Relaxed structures from a DFT study of these cases:
- an O vacancy with 2 N in place of 2 O beside it near the interface of amorphous SiO2 on amorphous InGaZnO4 (model 2)
- an O vacancy near the interface of amorphous SiO2 on amorphous InGaZnO4 (model 2)

They can include metastable forms and reference structures, such as a clean host or a free molecule. Learned potentials proposed many of the starting structures, and made any amorphous part.

A periodic cell (Ga20In20N2O147Si35Zn20, charge +3, net moment 1 μB), relaxed in r2SCAN:
244
Lattice="11 0 0 0 11 0 0 0 26.7144" pbc="T T T"
O 4.663 3.039 0.053
O 1.209 6.818 0.086
O 3.722 8.891 0.054
Zn 8.881 1.238 0.166
In 10.767 9.008 0.242
O 6.874 1.306 0.292
Zn 10.891 3.305 0.612
O 7.18 3.806 0.618
O 6.691 6.752 0.63
O 6.647 9.392 0.659
Ga 2.692 10.265 0.744
O 9.532 10.57 0.943
Zn 2.785 7.489 1.054
Zn 5.761 0.063 1.223
O 3.88 0.292 1.597
Zn 0.165 5.945 1.616
O 3.88 6.135 1.645
O 1.543 9.065 1.644
Zn 2.911 2.013 1.693
O 9.55 2.369 1.754
O 9.226 5.439 1.832
O 1.071 4.192 1.972
O 9.796 8.05 1.985
In 8.155 9.547 2.212
Zn 10.337 0.644 2.434
In 5.732 6.514 2.437
O 1.21 1.212 2.552
In 8.252 3.616 2.813
O 3.564 3.144 3.045
In 2.89 5.094 3.121
Ga 8.816 6.786 3.06
O 6.308 10.597 3.141
O 7.262 7.871 3.216
O 1.21 6.682 3.33
O 6.975 5.177 3.448
Ga 1.578 8.497 3.409
O 6.836 2.295 3.627
In 0.637 2.985 3.715
O 8.978 10.861 3.662
O 3.432 8.638 3.777
Ga 4.707 10.091 3.895
Zn 4.975 2.424 4.131
Zn 1.946 0.462 4.266
O 9.889 3.878 4.321
O 4.601 6.176 4.293
O 3.864 0.594 4.544
Ga 7.456 0.809 4.513
O 0.938 9.716 4.591
O 9.384 6.728 4.801
O 1.882 4.463 4.954
Ga 6.122 5.148 5.13
Zn 7.108 8.472 5.094
In 0.288 5.925 5.232
O 0.75 1.589 5.272
Ga 4.224 7.674 5.346
O 5.294 9.172 5.428
Zn 9.879 10.661 5.539
O 4.889 3.808 5.677
O 8.81 1.286 5.794
O 6.716 6.749 6.046
O 6.326 0.754 6.062
O 7.625 4.412 6.13
O 8.431 9.369 6.075
Ga 3.116 3.827 6.241
In 9.449 3.159 6.359
Ga 8.543 6.11 6.429
Ga 1.231 9.37 6.439
N 0.995 7.483 6.613
In 4.419 0.344 6.671
O 2.946 2.058 6.842
O 10.173 5.142 6.878
O 4.073 6.92 6.991
O 2.854 9.93 7.122
O 0.149 10.695 7.087
Ga 1.06 1.406 7.181
Zn 7.746 0.771 7.448
Zn 6.612 3.722 7.635
O 0.009 2.794 7.751
Ga 8.054 8.895 7.794
O 2.551 4.578 7.877
Zn 5.847 6.86 7.941
N 1.06 7.037 7.887
O 8.75 7.162 7.988
O 8.111 2.58 8.143
Zn 0.54 4.586 8.265
Ga 2.938 6.436 8.344
O 6.379 8.581 8.583
O 4.574 0.454 8.742
O 8.34 10.442 8.722
Zn 3.313 2.673 8.768
O 5.266 3.237 8.857
O 6.847 5.444 8.933
O 1.756 1.253 9.063
In 2.845 10.302 9.222
Ga 0.654 8.01 9.496
Ga 8.585 6.199 9.65
O 4.209 6.067 9.698
O 2.614 7.999 9.673
Ga 8.584 2.8 9.893
Ga 5.437 4.693 10.005
O 0.595 9.804 10.033
Zn 9.766 10.626 9.981
O 9.876 1.556 10.259
Ga 0.637 2.036 10.343
O 9.208 4.522 10.262
O 10.252 7.214 10.273
In 5.134 1.372 10.548
O 0.949 3.896 10.577
In 6.798 8.964 10.569
O 3.677 2.898 10.716
O 7.217 2.206 11.048
O 7.795 7.111 11.092
Ga 3.623 7.237 11.175
O 3.4 10.767 11.186
O 8.668 9.768 11.473
O 6.004 10.681 11.453
Ga 2.55 4.018 11.58
O 5.739 4.774 11.799
Zn 10.444 4.763 11.813
O 5.262 7.987 11.828
In 1.478 10.271 11.945
O 0.917 1.282 12.02
O 2.891 5.78 12.132
In 9.564 7.963 12.255
In 7.65 0.5 12.405
O 2.66 8.378 12.382
Zn 6.808 3.421 12.685
O 10.733 6.344 12.816
In 6.637 6.414 12.764
In 4.288 9.735 12.886
Zn 1.38 7.127 13.229
O 2.433 3.521 13.329
O 6.127 1.819 13.438
O 0.228 9.127 13.357
O 10.222 3.561 13.511
O 7.946 4.781 13.519
O 9.049 0.78 13.782
O 8.074 7.606 13.788
In 0.799 2.205 13.852
O 2.336 10.57 13.927
In 3.383 5.114 14.206
O 5.17 6.285 14.347
O 5.493 10.507 14.307
Si 9.077 4.15 14.535
Si 1.041 9.889 14.605
Si 5.514 1.055 14.757
Si 9.443 0.019 15.131
O 0.084 0.1 15.104
O 4.048 1.661 15.096
O 2.092 6.524 15.053
O 8.847 9.539 15.232
O 8.242 3.025 15.347
Si 8.085 8.137 15.33
O 3.933 8.265 15.609
O 1.529 2.568 15.67
O 9.743 5.053 15.718
Si 5.207 7.263 15.684
O 6.524 8.152 15.767
O 1.339 8.898 15.827
O 6.46 1.281 16.056
Si 3.055 2.466 16.07
O 3.763 4.035 16.121
Si 2.446 7.754 16.074
O 9.028 0.78 16.473
Si 7.891 1.915 16.466
O 8.832 7.295 16.466
O 5.005 6.235 16.915
Si 9.319 5.877 17.058
Si 4.579 4.754 17.391
O 3.084 1.899 17.565
O 2.5 7.432 17.636
O 5.868 3.899 17.75
O 8.136 5.153 17.896
O 7.967 2.502 17.957
O 10.503 6.156 18.125
O 0.703 0.706 18.397
Si 7.324 3.879 18.466
Si 1.984 1.702 18.725
O 3.619 4.784 18.662
O 1.366 3.114 19.209
Si 2.537 7.837 19.206
O 9.89 9.678 19.286
O 2.929 9.383 19.439
Si 10.839 10.987 19.579
Si 10.813 6.457 19.695
O 1.105 7.415 19.8
O 2.903 1.021 19.878
O 3.631 6.986 20.02
O 7.238 3.822 20.07
Si 3.735 5.389 20.169
O 9.865 1.037 20.369
O 0.033 5.029 20.455
O 9.667 7.325 20.458
Si 2.56 10.568 20.484
Si 1.197 3.905 20.605
Si 9.303 8.892 20.62
O 0.965 10.518 20.669
O 5.138 5.13 20.859
O 2.554 4.694 21.013
O 7.716 8.941 21.008
Si 6.45 4.378 21.363
O 0.965 2.757 21.736
Si 9.387 0.483 21.821
O 9.835 9.874 21.869
O 3.263 10.465 21.913
O 7.774 0.411 22.013
O 7.39 5.45 22.103
Si 7.281 9.868 22.286
O 5.967 3.184 22.354
O 5.693 9.722 22.402
O 10.045 1.416 22.965
Si 4.431 10.514 22.989
Si 0.48 2.146 23.13
O 4.918 0.984 23.438
O 9.559 4.746 23.401
Si 8.266 5.747 23.407
O 8.969 7.22 23.402
Si 5.348 2.519 23.665
O 7.902 9.524 23.772
O 1.383 1.081 24.003
O 3.962 3.227 24.222
O 0.544 3.36 24.203
O 3.848 9.733 24.298
O 0.818 5.912 24.352
Si 8.959 8.477 24.411
Si 10.73 4.707 24.48
O 7.418 5.514 24.74
O 6.426 2.69 24.881
O 3.082 7.197 24.925
O 10.382 8.975 24.964
Si 4.066 8.454 25.222
O 5.622 8.032 25.252
Si 1.951 6.164 25.455
Si 1.141 1.158 25.607
Si 3.416 3.351 25.725
O 8.255 7.965 25.842
O 2.668 4.769 25.93
O 10.192 4.691 26.041
O 10.723 1.72 26.144
O 2.347 2.172 26.268
O 1.392 10.701 26.291
Si 6.737 8.092 26.415
Si 6.287 2.752 26.496
In 8.23 5.435 26.58

A periodic cell (Ga20In20N2O147Si35Zn20, charge +3, net moment 1 μB), relaxed in r2SCAN:
244
Lattice="11 0 0 0 11 0 0 0 26.7144" pbc="T T T"
In 8.304 5.689 0.003
O 3.573 9.075 0.06
Zn 8.992 1.157 0.195
O 6.956 1.4 0.222
Zn 10.752 3.523 0.548
O 7.218 3.879 0.545
O 6.604 6.828 0.676
Zn 5.837 0.08 0.946
O 6.745 9.413 0.86
Zn 2.731 7.566 0.994
Ga 2.558 10.498 1.015
O 9.691 10.546 0.966
O 9.782 7.884 1.341
Zn 2.411 2.502 1.656
O 3.777 6.224 1.719
O 1.51 9.074 1.699
O 4.188 10.988 1.832
O 9.619 2.439 1.891
O 1.044 4.06 1.994
O 8.986 5.362 2.048
O 1.585 0.798 2.115
In 8.434 9.241 2.219
Zn 10.511 0.626 2.424
Zn 10.613 6.576 2.388
In 5.611 6.601 2.516
In 7.87 3.454 2.598
O 3.505 3.265 2.991
In 2.72 5.163 3.177
O 7.29 7.697 3.322
O 1.276 6.771 3.449
Ga 1.652 8.589 3.441
O 6.604 2.057 3.461
Ga 4.528 10.273 3.53
In 10.951 3.325 3.6
O 6.672 5.083 3.647
O 8.923 10.806 3.552
Ga 8.301 6.069 3.725
O 3.483 8.735 3.815
O 6.325 10.254 3.796
Zn 1.932 0.734 4.103
Zn 4.818 2.454 4.097
O 9.762 6.946 4.341
O 0.21 1.463 4.381
O 9.2 4.053 4.375
O 4.389 6.241 4.371
Ga 7.362 0.703 4.486
O 3.792 0.638 4.552
O 1.006 9.841 4.609
O 1.488 4.455 5.021
Zn 6.862 8.704 5.022
Zn 10.015 10.958 5.218
Ga 5.654 5.251 5.451
Ga 3.765 7.663 5.48
In 0.169 6.105 5.553
O 8.666 1.323 5.73
O 4.5 3.683 5.715
O 5.008 9.004 5.996
O 8.285 9.65 6.024
O 6.859 6.899 6.086
O 6.164 1.064 6.236
Ga 2.687 3.611 6.228
In 9.111 3.242 6.414
O 7.079 4.35 6.36
N 1.67 7.584 6.394
Ga 1.3 9.503 6.419
In 4.324 0.155 6.577
O 2.507 1.822 6.687
O 9.755 5.238 6.889
O 4.366 6.411 6.898
O 0.016 10.713 6.995
Zn 6.12 2.855 7.213
Ga 7.999 5.891 7.166
Zn 7.76 0.595 7.41
O 2.777 9.963 7.372
Ga 0.863 1.319 7.54
Zn 5.707 7.772 7.468
O 10.902 2.881 7.553
Ga 8.636 8.988 7.614
N 1.704 7.169 7.71
O 2.425 4.315 7.982
O 8.004 2.42 8.164
O 8.899 7.363 8.196
Ga 3.214 6.008 8.27
O 4.543 0.652 8.662
Zn 0.417 4.367 8.747
Zn 3.268 2.385 8.819
O 8.185 10.236 8.849
O 5.333 3.245 8.916
O 7.303 5.536 8.9
O 5.527 8.742 9.026
O 1.645 1.19 9.199
In 3.688 9.772 9.28
Ga 0.832 7.649 9.477
O 10.872 6.092 9.557
O 4.306 5.921 9.747
Ga 5.808 4.808 9.776
Ga 8.939 6.037 9.79
Ga 8.6 2.632 9.882
O 2.645 7.913 9.905
O 9.947 1.392 10.087
Zn 9.639 10.515 10.194
In 5.355 1.496 10.44
O 0.067 9.091 10.414
O 9.231 4.268 10.464
Ga 0.658 1.857 10.582
In 6.894 8.924 10.553
O 3.633 2.604 10.758
O 1.001 3.691 10.779
O 7.324 2.061 11.129
O 8.189 7.149 11.086
O 3.369 10.55 11.144
Ga 3.789 7.09 11.256
O 5.933 10.674 11.381
Ga 2.711 3.871 11.618
O 6.097 4.787 11.59
O 8.549 9.779 11.681
In 1.53 9.971 11.803
Zn 10.538 4.628 11.938
O 5.457 7.879 11.88
O 0.791 0.957 12.149
O 3.053 5.62 12.185
O 10.913 6.444 12.421
In 9.678 8.104 12.386
O 2.861 8.223 12.532
Zn 7.017 3.414 12.615
In 7.421 0.372 12.667
In 6.838 6.366 12.745
In 4.347 9.729 12.899
Zn 1.489 7.02 13.264
O 2.577 3.373 13.376
O 0.352 9.039 13.4
O 6.114 2.012 13.548
O 8.132 4.722 13.54
O 10.415 3.521 13.632
O 8.986 0.762 13.856
In 0.957 2.051 13.899
O 8.251 7.505 13.852
O 2.436 10.543 13.869
O 5.721 10.614 14.177
In 3.482 5.016 14.254
O 5.305 6.177 14.318
Si 9.226 4.11 14.609
Si 1.162 9.879 14.585
Si 5.595 1.126 14.818
O 0.152 0.073 15.053
O 2.17 6.455 15.083
Si 9.503 0 15.157
O 8.954 9.495 15.234
O 4.093 1.508 15.258
Si 8.177 8.101 15.369
O 8.406 3.018 15.464
O 4.037 8.194 15.536
Si 5.311 7.188 15.627
O 1.614 2.527 15.725
O 9.859 5.11 15.73
O 6.592 8.137 15.696
O 1.47 8.895 15.809
O 6.57 1.284 16.098
O 3.893 3.965 16.143
Si 2.553 7.727 16.06
Si 3.126 2.424 16.167
O 9.126 0.727 16.533
Si 8.008 1.887 16.545
O 8.862 7.295 16.559
O 5.123 6.188 16.881
Si 9.397 5.872 17.099
Si 4.666 4.736 17.422
O 2.623 7.47 17.628
O 3.125 1.96 17.69
O 5.926 3.882 17.873
O 8.22 5.094 17.88
O 8.027 2.457 18.042
O 10.567 6.165 18.164
O 0.695 0.791 18.388
Si 7.412 3.859 18.533
O 3.624 4.852 18.619
Si 1.96 1.776 18.794
Si 2.592 7.907 19.195
O 9.809 9.775 19.234
O 1.344 3.194 19.253
O 2.989 9.453 19.424
Si 10.807 0.042 19.54
Si 10.857 6.553 19.722
O 1.133 7.533 19.75
O 2.827 1.081 19.973
O 3.646 7.034 20.035
O 7.394 3.888 20.137
Si 3.778 5.438 20.136
O 9.895 1.123 20.356
O 9.684 7.423 20.434
O 0.11 5.16 20.528
Si 2.513 10.587 20.491
Si 9.261 8.979 20.584
O 0.917 10.461 20.581
Si 1.231 3.993 20.655
O 5.235 5.186 20.7
O 7.67 9.02 20.944
O 2.64 4.717 21.015
Si 6.489 4.452 21.355
Si 9.36 0.568 21.79
O 0.957 2.871 21.792
O 9.785 9.957 21.833
O 7.739 0.511 21.912
O 3.131 10.463 21.951
O 7.311 5.529 22.201
O 5.606 9.859 22.25
Si 7.199 9.98 22.189
O 5.919 3.256 22.278
O 10.006 1.493 22.949
Si 4.368 10.607 22.943
Si 0.425 2.245 23.165
O 4.844 1.097 23.324
O 9.555 4.909 23.387
O 8.851 7.35 23.387
Si 8.225 5.851 23.478
Si 5.309 2.604 23.594
O 7.753 9.651 23.697
O 1.35 1.195 24.021
O 3.955 3.344 24.175
O 0.886 5.976 24.232
O 0.437 3.44 24.254
O 3.876 9.915 24.316
Si 8.826 8.636 24.357
Si 10.728 4.858 24.463
O 6.432 2.728 24.781
O 3.179 7.331 24.775
O 10.24 9.223 24.806
O 7.469 5.586 24.86
Si 2.013 6.339 25.325
Si 4.009 8.644 25.265
O 5.579 8.271 25.365
Si 1.166 1.25 25.632
Si 3.443 3.503 25.687
O 8.16 8.109 25.797
O 2.717 4.936 25.881
O 10.191 4.903 26.028
O 10.758 1.813 26.226
O 1.483 10.781 26.245
O 2.357 2.333 26.253
Si 6.324 2.842 26.387
O 1.262 7.115 26.547
Si 6.702 8.185 26.492
O 4.72 3.152 26.685
In 10.938 9.018 26.699

A periodic cell (Ga20In20N2O147Si35Zn20, charge +1, net moment 1 μB), relaxed in r2SCAN:
244
Lattice="11 0 0 0 11 0 0 0 26.7144" pbc="T T T"
In 10.951 9.034 0.029
In 8.342 5.763 0.076
O 3.539 9.075 0.099
O 6.967 1.439 0.205
Zn 9.002 1.181 0.255
O 7.224 3.93 0.536
Zn 10.72 3.535 0.589
O 6.645 6.895 0.724
O 6.763 9.476 0.889
Zn 5.87 0.158 1.028
Ga 2.554 10.532 1.04
O 9.713 10.556 0.998
Zn 2.68 7.571 1.123
O 9.731 7.843 1.305
Zn 2.368 2.559 1.697
O 3.863 6.248 1.701
O 1.465 9.152 1.715
O 4.194 0.024 1.833
O 9.562 2.449 1.872
O 1.01 4.076 2.005
O 1.592 0.848 2.105
O 8.997 5.354 2.099
In 8.447 9.235 2.252
Zn 10.614 6.58 2.41
Zn 10.515 0.68 2.463
In 7.832 3.472 2.608
In 5.649 6.657 2.582
O 3.52 3.342 2.956
O 1.373 6.837 3.135
In 2.759 5.237 3.199
O 6.553 2.042 3.406
O 7.375 7.692 3.402
Ga 1.623 8.629 3.484
Ga 4.519 10.29 3.534
O 8.907 10.809 3.564
In 10.934 3.464 3.669
O 6.664 5.092 3.663
Ga 8.347 6.017 3.841
O 3.471 8.781 3.788
O 6.322 10.242 3.791
Zn 1.911 0.79 4.118
Zn 4.78 2.486 4.097
O 0.177 1.55 4.314
O 9.114 4.055 4.412
O 4.368 6.305 4.396
O 9.896 6.827 4.393
O 3.788 0.681 4.526
Ga 7.325 0.72 4.47
O 0.974 9.957 4.565
O 1.439 4.541 5.037
Zn 6.897 8.735 5.092
Zn 10.023 0.018 5.202
Ga 5.594 5.261 5.461
Ga 3.7 7.724 5.531
O 8.636 1.339 5.692
O 4.427 3.729 5.674
In 0.138 6.122 5.876
O 6.787 6.829 6.039
O 4.994 9.057 6.006
N 1.785 7.737 6.098
O 6.153 1.037 6.202
Ga 2.644 3.685 6.244
O 8.28 9.63 6.165
O 6.973 4.288 6.387
Ga 1.265 9.535 6.404
In 9.031 3.227 6.463
In 4.283 0.191 6.558
O 2.469 1.875 6.589
O 0.023 10.836 6.943
O 9.553 5.224 7.008
O 4.31 6.477 6.957
Zn 7.774 0.397 7.345
Zn 6.13 2.756 7.252
Ga 7.801 5.832 7.254
N 1.419 6.944 7.406
Zn 5.729 7.81 7.434
O 2.694 10.101 7.398
Ga 0.886 1.395 7.508
O 10.873 2.937 7.55
Ga 9.072 8.899 7.643
O 2.418 4.324 8.029
O 7.975 2.264 8.169
Ga 3.074 6.146 8.276
O 8.405 7.349 8.35
O 4.578 0.594 8.636
Zn 0.388 4.415 8.754
Zn 3.273 2.523 8.861
O 5.266 3.159 8.914
O 8.26 10.109 8.863
O 7.252 5.27 8.986
O 5.47 8.641 9.06
O 1.673 1.324 9.174
Ga 0.741 7.703 9.157
In 3.68 9.718 9.199
O 10.796 6.142 9.53
O 2.638 7.757 9.638
Ga 5.707 4.707 9.826
O 4.222 5.802 9.756
Ga 8.879 5.975 9.762
Ga 8.585 2.584 9.863
O 9.954 1.373 10.133
Zn 9.695 10.478 10.151
In 5.323 1.401 10.415
In 7.006 8.874 10.396
O 0.133 9.08 10.363
O 9.255 4.208 10.458
Ga 0.659 1.885 10.576
O 3.664 2.592 10.831
O 1.012 3.712 10.825
O 7.299 2.027 11.12
Ga 3.79 7.049 11.146
O 8.182 7.069 11.12
O 3.385 10.529 11.061
O 5.976 10.592 11.339
Ga 2.722 3.872 11.642
O 6.012 4.737 11.653
O 8.598 9.726 11.665
In 1.537 9.971 11.75
O 5.452 7.836 11.833
Zn 10.515 4.599 11.935
O 0.844 0.968 12.138
O 3.045 5.63 12.206
In 9.695 8.045 12.361
O 2.834 8.212 12.356
O 10.88 6.372 12.523
In 7.457 0.32 12.605
Zn 6.996 3.373 12.607
In 6.829 6.354 12.713
In 4.408 9.663 12.761
Zn 1.533 6.98 13.16
O 2.597 3.38 13.413
O 0.369 9.01 13.368
O 8.12 4.687 13.547
O 6.157 1.941 13.556
O 10.398 3.464 13.649
O 2.476 10.479 13.816
O 8.97 0.708 13.865
In 0.98 2.047 13.892
O 8.243 7.496 13.858
O 5.706 10.54 14.143
In 3.523 5.029 14.241
O 5.336 6.184 14.337
Si 1.19 9.849 14.533
Si 9.21 4.068 14.609
Si 5.621 1.04 14.798
O 0.182 0.05 15.011
O 2.199 6.463 15.054
Si 9.535 10.964 15.151
O 4.136 1.471 15.27
O 9.007 9.455 15.293
Si 8.194 8.076 15.373
O 8.371 2.997 15.482
Si 5.337 7.192 15.642
O 4.06 8.191 15.556
O 1.645 2.465 15.736
O 9.864 5.05 15.744
O 6.615 8.142 15.739
O 1.489 8.898 15.792
Si 2.565 7.725 16.036
O 6.601 1.172 16.089
O 3.919 3.95 16.136
Si 3.165 2.398 16.155
O 9.182 0.722 16.524
Si 8.013 1.832 16.537
O 8.852 7.236 16.562
O 5.148 6.179 16.893
Si 9.408 5.826 17.1
Si 4.686 4.722 17.412
O 2.62 7.466 17.613
O 3.169 1.966 17.694
O 5.941 3.864 17.877
O 8.259 5.034 17.912
O 8.004 2.393 18.046
O 10.577 6.153 18.164
O 0.738 0.788 18.388
Si 7.422 3.808 18.542
O 3.648 4.841 18.615
Si 2.002 1.776 18.79
Si 2.605 7.906 19.175
O 9.839 9.78 19.235
O 1.378 3.19 19.259
O 3.011 9.449 19.419
Si 10.844 0.045 19.537
Si 10.874 6.554 19.715
O 1.148 7.537 19.741
O 2.864 1.077 19.973
O 3.662 7.034 20.014
O 7.396 3.853 20.149
Si 3.808 5.44 20.124
O 9.935 1.135 20.343
O 9.705 7.432 20.432
O 0.141 5.165 20.524
Si 2.547 10.583 20.494
Si 9.286 8.991 20.59
O 0.951 10.463 20.581
Si 1.262 3.996 20.658
O 5.27 5.209 20.688
O 2.673 4.721 21.011
O 7.695 9.038 20.952
Si 6.498 4.441 21.366
Si 9.386 0.591 21.777
O 0.983 2.881 21.795
O 9.815 9.98 21.825
O 7.763 0.535 21.874
O 3.169 10.457 21.951
O 7.319 5.495 22.24
Si 7.228 10.01 22.196
O 5.881 3.251 22.263
O 5.636 9.88 22.272
O 10.018 1.525 22.931
Si 4.386 10.608 22.974
Si 0.437 2.273 23.176
O 4.85 1.104 23.348
O 9.581 4.972 23.4
O 8.803 7.396 23.376
Si 8.23 5.878 23.513
Si 5.3 2.62 23.609
O 7.805 9.723 23.696
O 1.353 1.224 24.027
O 3.947 3.361 24.18
O 0.438 3.476 24.245
O 0.908 6.004 24.259
O 3.88 9.916 24.335
Si 8.836 8.668 24.375
Si 10.742 4.896 24.492
O 6.44 2.773 24.768
O 3.194 7.35 24.784
O 10.27 9.198 24.822
O 7.511 5.626 24.911
Si 3.999 8.661 25.321
Si 2.031 6.371 25.361
O 5.576 8.31 25.411
Si 1.175 1.28 25.649
Si 3.448 3.526 25.704
O 8.144 8.175 25.796
O 2.735 4.962 25.893
O 10.199 4.926 26.046
O 10.76 1.84 26.22
O 2.358 2.368 26.25
O 1.504 10.812 26.239
Si 6.343 2.885 26.384
Si 6.708 8.243 26.532
O 1.278 7.146 26.568
O 4.736 3.174 26.674

A periodic cell (Ga20In20N2O147Si35Zn20, charge +2, net moment 2 μB), relaxed in r2SCAN:
244
Lattice="11 0 0 0 11 0 0 0 26.7144" pbc="T T T"
In 8.387 5.701 0.024
O 3.582 9.014 0.07
Zn 9.06 1.108 0.207
O 7.017 1.395 0.189
Zn 10.79 3.476 0.502
O 7.242 3.883 0.53
O 6.681 6.825 0.683
Zn 5.915 0.085 0.946
O 6.789 9.395 0.873
Zn 2.724 7.508 1.044
Ga 2.593 10.476 0.998
O 9.744 10.495 0.998
O 9.746 7.785 1.253
Zn 2.452 2.453 1.649
O 1.488 9.078 1.643
O 3.869 6.165 1.663
O 9.644 2.386 1.821
O 4.247 10.981 1.775
O 1.098 4.011 1.924
O 9.075 5.269 2.016
O 1.68 0.76 2.123
In 8.464 9.15 2.243
Zn 10.676 6.536 2.318
Zn 10.614 0.578 2.416
In 7.885 3.337 2.539
In 5.665 6.573 2.513
O 3.523 3.204 3.017
In 2.773 5.132 3.122
O 1.389 6.775 3.169
O 6.659 1.911 3.418
O 7.366 7.572 3.377
Ga 1.663 8.596 3.398
In 10.975 3.373 3.543
Ga 4.561 10.218 3.454
O 6.713 4.984 3.577
O 8.949 10.665 3.59
Ga 8.407 5.926 3.703
O 3.522 8.681 3.675
O 6.347 10.115 3.773
Zn 4.872 2.324 4.054
Zn 2.003 0.838 4.237
O 0.176 1.466 4.211
O 9.175 4.009 4.312
O 9.889 6.813 4.288
O 4.412 6.171 4.381
Ga 7.386 0.544 4.49
O 1.017 9.896 4.516
O 3.912 0.544 4.554
O 1.497 4.482 4.952
Zn 6.814 8.555 5.074
Zn 10.101 10.96 5.156
Ga 5.761 5.105 5.304
Ga 3.669 7.618 5.38
O 4.595 3.601 5.628
O 8.707 1.254 5.667
In 0.201 6.105 5.685
N 1.677 7.666 5.902
Ga 2.758 3.537 6.05
O 4.954 8.881 5.977
O 6.65 6.698 6.136
O 2.293 1.755 6.216
O 8.047 9.562 6.178
O 6.232 0.986 6.266
In 9.08 3.182 6.322
O 7.126 4.227 6.344
Ga 1.277 9.498 6.337
In 4.488 10.934 6.575
O 9.705 5.178 6.881
O 0.06 10.772 6.909
O 3.878 6.564 6.989
Zn 6.171 2.75 7.241
Ga 7.896 5.804 7.227
O 2.746 9.99 7.276
Zn 7.946 0.507 7.37
Ga 0.887 1.397 7.388
O 10.858 2.889 7.49
Zn 5.354 7.589 7.559
O 2.701 4.041 7.826
Ga 8.046 8.849 7.832
O 8.066 2.388 8.122
O 8.871 7.252 8.135
Ga 2.95 5.818 8.37
Zn 10.999 4.558 8.5
N 1.081 6.224 8.534
O 4.433 0.672 8.643
O 6.364 8.612 8.692
Zn 3.399 2.539 8.824
O 8.385 10.331 8.874
O 5.432 3.188 8.969
O 7.238 5.468 8.983
O 1.708 1.296 9.089
In 2.866 10.325 9.306
Ga 0.875 7.837 9.617
O 4.225 5.899 9.73
O 2.749 8.1 9.736
Ga 8.688 2.765 9.791
Ga 5.736 4.792 9.843
Ga 8.819 6.301 9.813
O 0.663 9.72 10.02
O 9.55 4.494 10.08
Zn 9.856 10.575 10.06
O 10.017 1.542 10.153
In 5.366 1.472 10.435
Ga 0.742 2.008 10.532
O 10.376 7.283 10.466
In 6.929 8.992 10.629
O 3.681 2.671 10.788
O 1.087 3.813 10.834
O 7.417 2.231 11.078
O 7.918 7.143 11.21
Ga 3.707 7.215 11.153
O 3.418 10.732 11.244
O 6.077 10.751 11.389
Ga 2.787 3.964 11.65
O 8.749 9.792 11.61
O 5.937 4.804 11.68
O 5.341 7.995 11.828
Zn 10.647 4.732 11.899
In 1.531 10.151 11.979
O 0.887 1.144 12.141
O 3.042 5.745 12.188
In 9.644 7.978 12.417
In 7.686 0.508 12.477
O 2.739 8.312 12.451
Zn 6.941 3.455 12.642
In 6.7 6.42 12.795
O 10.808 6.312 12.931
In 4.352 9.744 12.884
Zn 1.472 7.081 13.29
O 2.605 3.481 13.411
O 0.292 9.099 13.439
O 6.206 1.903 13.465
O 8.067 4.796 13.519
O 10.332 3.543 13.579
O 9.078 0.825 13.858
In 0.927 2.192 13.905
O 8.116 7.614 13.881
O 2.415 10.534 13.973
O 5.633 10.553 14.239
In 3.471 5.124 14.277
O 5.26 6.311 14.388
Si 9.177 4.175 14.566
Si 1.115 9.889 14.664
Si 5.614 1.089 14.76
O 0.153 0.107 15.137
O 2.173 6.517 15.136
Si 9.51 0.057 15.186
O 4.137 1.621 15.165
O 8.9 9.581 15.289
O 8.328 3.088 15.415
Si 8.134 8.181 15.405
O 3.998 8.285 15.643
O 1.629 2.57 15.727
O 9.834 5.118 15.723
Si 5.279 7.292 15.726
O 6.575 8.208 15.846
O 1.398 8.902 15.892
O 6.566 1.292 16.06
Si 3.158 2.466 16.122
Si 2.519 7.77 16.133
O 3.885 4.027 16.156
O 9.128 0.833 16.532
Si 7.975 1.954 16.508
O 8.894 7.343 16.531
O 5.082 6.252 16.944
Si 9.398 5.914 17.074
Si 4.64 4.783 17.444
O 3.163 1.94 17.632
O 2.591 7.475 17.696
O 5.913 3.945 17.884
O 8.207 5.17 17.877
O 8.002 2.528 18.006
O 10.581 6.186 18.138
O 0.737 0.767 18.369
Si 7.406 3.926 18.519
Si 2.006 1.759 18.747
O 3.608 4.861 18.653
O 1.382 3.175 19.211
O 9.872 9.746 19.216
Si 2.58 7.899 19.262
Si 10.839 0.039 19.526
O 2.991 9.44 19.487
Si 10.85 6.532 19.709
O 1.122 7.516 19.813
O 2.883 1.078 19.928
O 7.407 3.943 20.124
O 3.637 7.024 20.095
Si 3.765 5.426 20.176
O 9.887 1.108 20.312
O 9.664 7.396 20.41
O 0.094 5.116 20.478
Si 2.539 10.617 20.514
Si 1.226 3.958 20.62
Si 9.276 8.963 20.555
O 0.941 10.521 20.61
O 5.215 5.165 20.75
O 7.679 9.019 20.898
O 2.614 4.697 21.03
Si 6.5 4.447 21.366
O 0.946 2.817 21.734
Si 9.363 0.555 21.753
O 9.793 9.944 21.8
O 7.742 0.501 21.865
O 3.157 10.533 21.976
O 5.964 3.204 22.248
O 7.305 5.516 22.236
O 5.615 9.836 22.221
Si 7.209 9.97 22.153
O 10.011 1.468 22.916
Si 4.406 10.59 22.964
Si 0.437 2.212 23.127
O 4.931 1.056 23.376
O 9.591 4.923 23.353
O 8.868 7.359 23.359
Si 8.258 5.855 23.483
Si 5.368 2.582 23.588
O 7.777 9.658 23.655
O 1.373 1.168 23.972
O 4.007 3.322 24.145
O 0.459 3.42 24.195
O 0.933 5.95 24.205
Si 8.849 8.648 24.332
O 3.907 9.872 24.317
Si 10.766 4.841 24.429
O 6.498 2.75 24.757
O 3.216 7.298 24.755
O 10.266 9.226 24.787
O 7.54 5.596 24.883
Si 2.052 6.308 25.311
Si 4.031 8.605 25.282
O 5.605 8.246 25.378
Si 1.213 1.216 25.59
Si 3.484 3.47 25.66
O 8.178 8.14 25.762
O 2.758 4.902 25.851
O 10.238 4.87 25.991
O 10.8 1.772 26.173
O 2.398 2.302 26.202
O 1.539 10.756 26.203
Si 6.375 2.836 26.365
O 1.294 7.074 26.529
Si 6.742 8.177 26.493
O 4.762 3.115 26.652
In 10.962 8.986 26.688
